Relaxed surfaces of La8NiRh5 (I-4)

Miller indices refer to the conventional cell with roughly a = 9.0 Å, c = 9.0 Å. A slab's termination, or an adsorbate's site, needn't be the most stable one. Unless it was free, the lattice is the bulk crystal's, which may come from another functional.

A (110) slab (16 La, 2 Ni and 10 Rh atoms), relaxed in r2SCAN with the first 11 atoms held:
28
Lattice="7.7744 0 0 -2.5764 7.3351 0 0 0 27.5401" pbc="T T F"
Rh 5.193 5.969 11.748
La 4.261 3.284 11.895
La 1.666 0.771 12.574
La 0.374 4.45 12.586
La 2.98 6.955 13.25
Rh 6.45 2.308 13.377
Ni 2.599 3.668 14.163
Rh 0.04 6.85 14.949
La 5.574 5.117 15.077
La 4.075 1.828 15.741
La 0.175 1.828 15.753
La 2.979 1.576 8.685
La -0.569 4.959 8.857
Rh 5.028 3.432 9.132
La 3.194 5.609 9.468
Ni -1.339 7.059 9.901
La 6.863 1.563 10.201
Rh 1.454 3.286 10.268
Rh 1.272 7.108 10.648
La 1.737 5.043 16.279
Rh 4.051 6.855 16.974
Rh 6.466 3.652 17.584
Rh 2.667 2.395 18.065
La -0.728 7.013 18.101
La 4.311 4.618 18.942
Rh 1.825 5.916 18.939
La 5.448 1.044 18.986
La 0.662 3.452 19.553

A (101) slab (16 La, 2 Ni and 10 Rh atoms), relaxed in r2SCAN with the first 11 atoms held:
28
Lattice="7.7744 0 0 2.599 7.3271 0 0 0 27.5357" pbc="T T F"
La 6.837 1.5 11.779
La 8.15 5.172 11.785
La 4.263 6.34 12.471
Ni 5.175 3.656 12.583
Rh 1.252 2.295 13.366
Rh 9.063 6.401 14.17
La 4.243 0.83 14.294
La 2.752 4.111 14.971
La 6.651 4.1 14.965
La 0.359 0.838 15.63
Rh 5.171 6.372 15.732
La 1.746 4.193 7.987
La 1.609 0.368 8.604
La 5.641 0.464 8.555
Rh 3.672 2.277 8.594
Rh 7.835 2.67 9.448
La 5.568 4.328 9.424
Rh 2.622 5.961 9.982
Rh 6.409 7.199 10.569
La 2.906 2.659 11.247
Rh 4.941 2.425 16.844
La 8.383 6.266 17.334
Rh 1.555 3.316 17.369
Rh 5.999 5.078 17.943
La 2.973 0.9 18.13
Ni 0.301 0.147 18.328
La 3.607 4.764 18.672
La 6.986 2.677 18.78

A (112) slab (24 La, 3 Ni and 15 Rh atoms), relaxed in r2SCAN with the first 14 atoms held:
42
Lattice="7.7744 0 0 0 12.6863 0 0 0 25.9847" pbc="T T F"
La 3.489 10.418 11.488
La 7.376 11.773 11.496
La 2.401 4.754 11.875
La 6.276 4.766 11.875
Rh 7.756 2.415 12.348
Rh 3.901 7.129 12.355
Rh 5.135 11.9 13.23
La 2.195 0.914 13.334
La 6.09 8.611 13.331
Rh 1.265 10.271 13.257
Rh 3.865 3.172 13.714
Ni 7.752 6.343 13.714
La 6.086 1.589 14.486
La 2.202 7.921 14.497
La 5.693 3.466 7.907
La 1.796 5.966 7.896
La 0.635 10.666 8.167
La 4.547 11.476 8.186
Rh 6.525 0.53 8.918
Rh 2.621 9.017 8.917
Rh 3.947 4.138 9.434
Rh 0.083 5.31 9.442
La 1.089 2.157 9.58
La 4.953 7.298 9.562
Rh 6.276 9.772 9.854
Ni 2.379 12.38 9.895
La 4.738 1.468 10.806
La 0.846 8.044 10.79
La 0.834 3.991 15.008
La 4.723 5.531 15.02
La 7.497 11.02 15.803
La 3.602 11.163 15.786
Rh 1.319 0.985 16.099
Rh 5.203 8.534 16.067
Rh 2.29 5.637 16.703
Ni 5.462 0.389 16.82
Rh 6.194 3.812 16.781
Rh 1.553 9.14 16.886
La 3.595 2.609 16.965
La 7.49 6.983 16.997
La 7.481 1.884 17.972
La 3.564 7.657 17.983
